Relaxed crystal structures

HgZnGa4O8 (F-43m), relaxed in r2SCAN:
{"group": "F-43m", "cell": {"a": 8.523}, "sites": [["Zn", "4a", 0, 0, 0], ["Hg", "4c", 0.25, 0.25, 0.25], ["Ga", "16e", 0.6252, 0.6252, 0.6252], ["O", "16e", 0.3948, 0.3948, 0.3948], ["O", "16e", 0.8626, 0.8626, 0.8626]]}

Zn2Ga3RhO8 (R-3m), relaxed in r2SCAN:
{"group": "R-3m", "cell": {"a": 5.891, "c": 14.659}, "sites": [["Rh", "3a", 0, 0, 0], ["Ga", "9d", 0.5, 0, 0.5], ["Zn", "6c", 0, 0, 0.3731], ["O", "6c", 0, 0, 0.2389], ["O", "18h", 0.153, 0.847, 0.09]]}
